Relaxed crystal structures

CeB6 (Pm-3m), no spin, relaxed in PBE:
{"group": "Pm-3m", "cell": {"a": 4.115}, "sites": [["Ce", "1a", 0, 0, 0], ["B", "6f", 0.1985, 0.5, 0.5]]}

ZrB6 (Pm-3m), relaxed in PBE:
{"group": "Pm-3m", "cell": {"a": 4.052}, "sites": [["Zr", "1a", 0, 0, 0], ["B", "6f", 0.1974, 0.5, 0.5]]}

ThB6 (Pm-3m), no spin, relaxed in PBE:
{"group": "Pm-3m", "cell": {"a": 4.109}, "sites": [["Th", "1a", 0, 0, 0], ["B", "6f", 0.1975, 0.5, 0.5]]}

B6Sb (Pm-3m), relaxed in PBE:
{"group": "Pm-3m", "cell": {"a": 4.2}, "sites": [["Sb", "1a", 0, 0, 0], ["B", "6f", 0.2011, 0.5, 0.5]]}

SnB6 (Pm-3m), no spin, relaxed in PBE:
{"group": "Pm-3m", "cell": {"a": 4.201}, "sites": [["Sn", "1a", 0, 0, 0], ["B", "6f", 0.2023, 0.5, 0.5]]}

NbB6 (Pm-3m), relaxed in PBE:
{"group": "Pm-3m", "cell": {"a": 4.076}, "sites": [["Nb", "1a", 0, 0, 0], ["B", "6f", 0.1983, 0.5, 0.5]]}

NbB6 (Pm-3m), no spin, relaxed in PBE:
{"group": "Pm-3m", "cell": {"a": 4.043}, "sites": [["Nb", "1a", 0, 0, 0], ["B", "6f", 0.1971, 0.5, 0.5]]}
